Relaxed surfaces of Cr2Ni6O9 (P-31m)

Miller indices refer to the conventional cell with roughly a = 5.1 Å, c = 7.2 Å. A slab's termination, or an adsorbate's site, needn't be the most stable one. Unless it was free, the lattice is the bulk crystal's, which may come from another functional.

A (2-1-12) slab (20 Cr, 60 Ni and 90 O atoms), relaxed in r2SCAN:
170
Lattice="8.8213 0 0 0 17.5041 0 0 0 22.7681" pbc="T T F"
O 0 3.046 7.03
O 0 11.798 7.03
Ni 4.411 1.498 7.215
O 2.785 5.91 7.233
O 6.037 5.91 7.233
Ni 4.411 7.192 7.234
Ni 4.411 10.25 7.215
O 2.785 14.662 7.233
O 6.037 14.662 7.233
Ni 4.411 15.944 7.234
O 0 0.018 7.254
O 2.961 0.011 7.269
O 5.86 0.011 7.269
Ni 1.411 1.468 7.32
Ni 7.41 1.468 7.32
O 2.797 2.857 7.334
O 6.025 2.857 7.334
Cr 1.499 4.36 7.307
Cr 7.322 4.36 7.307
O 0 5.74 7.265
Ni 1.467 7.338 7.274
Ni 7.354 7.338 7.274
O 0 8.77 7.254
O 2.961 8.763 7.269
O 5.86 8.763 7.269
Ni 1.411 10.22 7.32
Ni 7.41 10.22 7.32
O 2.797 11.609 7.334
O 6.025 11.609 7.334
Cr 1.499 13.112 7.307
Cr 7.322 13.112 7.307
O 0 14.492 7.265
Ni 1.467 16.09 7.274
Ni 7.354 16.09 7.274
O 4.411 1.579 9.206
O 1.561 4.415 9.233
O 7.26 4.415 9.233
O 4.411 10.331 9.206
O 1.561 13.167 9.233
O 7.26 13.167 9.233
Ni 2.986 0.015 9.321
Ni 5.835 0.015 9.321
Ni 0 0.057 9.296
Cr 2.941 2.922 9.306
Cr 5.88 2.922 9.306
Ni 0 5.813 9.313
Ni 2.973 5.848 9.263
Ni 5.848 5.848 9.263
O 1.452 7.305 9.335
O 4.411 7.306 9.301
O 7.369 7.305 9.335
Ni 0 8.809 9.296
Ni 2.986 8.767 9.321
Ni 5.835 8.767 9.321
Cr 2.941 11.674 9.306
Cr 5.88 11.674 9.306
Ni 0 14.565 9.313
Ni 2.973 14.6 9.263
Ni 5.848 14.6 9.263
O 1.452 16.057 9.335
O 4.411 16.058 9.301
O 7.369 16.057 9.335
O 1.582 1.443 9.381
O 7.24 1.443 9.381
O 4.411 4.287 9.416
O 1.582 10.195 9.381
O 7.24 10.195 9.381
O 4.411 13.039 9.416
O 0 0.108 11.292
O 2.823 2.968 11.325
O 5.999 2.968 11.325
O 0 8.86 11.292
O 2.823 11.72 11.325
O 5.999 11.72 11.325
Cr 1.476 1.472 11.384
Cr 7.345 1.472 11.384
Ni 1.436 4.387 11.362
Ni 4.411 4.353 11.408
Ni 7.385 4.387 11.362
O 0 5.848 11.384
O 2.936 5.848 11.384
O 5.886 5.848 11.384
Ni 1.436 7.31 11.406
Ni 4.411 7.344 11.36
Ni 7.385 7.31 11.406
O 2.823 8.729 11.443
O 5.999 8.729 11.443
Cr 1.476 10.224 11.384
Cr 7.345 10.224 11.384
Ni 1.436 13.139 11.362
Ni 4.411 13.105 11.408
Ni 7.385 13.139 11.362
O 0 14.6 11.384
O 2.936 14.6 11.384
O 5.886 14.6 11.384
Ni 1.436 16.062 11.406
Ni 4.411 16.096 11.36
Ni 7.385 16.062 11.406
O 2.823 17.481 11.443
O 5.999 17.481 11.443
O 0 2.837 11.476
O 0 11.589 11.476
O 1.582 1.502 13.387
O 7.24 1.502 13.387
Ni 2.986 2.93 13.447
Ni 5.835 2.93 13.447
O 1.452 4.392 13.433
O 7.369 4.392 13.433
O 4.411 7.41 13.352
O 1.582 10.254 13.387
O 7.24 10.254 13.387
Ni 2.986 11.682 13.447
Ni 5.835 11.682 13.447
O 1.452 13.144 13.433
O 7.369 13.144 13.433
O 4.411 16.162 13.352
Cr 2.941 0.023 13.462
Cr 5.88 0.023 13.462
Ni 0 2.888 13.473
O 4.411 4.391 13.467
Ni 2.973 5.849 13.505
Ni 5.848 5.849 13.505
Ni 0 5.883 13.455
O 1.561 7.282 13.535
O 7.26 7.282 13.535
Cr 2.941 8.775 13.462
Cr 5.88 8.775 13.462
Ni 0 11.64 13.473
O 4.411 13.143 13.467
Ni 0 14.636 13.455
Ni 2.973 14.601 13.505
Ni 5.848 14.601 13.505
O 1.561 16.034 13.535
O 7.26 16.034 13.535
O 4.411 1.366 13.562
O 4.411 10.118 13.562
O 2.797 0.088 15.434
O 6.025 0.088 15.434
Ni 1.411 1.477 15.448
Ni 7.41 1.477 15.448
O 2.797 8.84 15.434
O 6.025 8.84 15.434
Ni 1.411 10.229 15.448
Ni 7.41 10.229 15.448
O 0 2.927 15.515
O 2.961 2.934 15.499
O 5.86 2.934 15.499
Ni 1.467 4.359 15.495
Ni 7.354 4.359 15.495
Ni 4.411 4.505 15.534
O 2.785 5.787 15.536
O 6.037 5.787 15.536
O 0 5.956 15.503
Cr 1.499 7.336 15.461
Cr 7.322 7.336 15.461
O 0 11.679 15.515
O 2.961 11.686 15.499
O 5.86 11.686 15.499
Ni 1.467 13.111 15.495
Ni 7.354 13.111 15.495
Ni 4.411 13.257 15.534
O 2.785 14.539 15.536
O 6.037 14.539 15.536
O 0 14.708 15.503
Cr 1.499 16.088 15.461
Cr 7.322 16.088 15.461
Ni 4.411 1.446 15.553
Ni 4.411 10.198 15.553
O 0 8.651 15.738
O 0 17.403 15.738
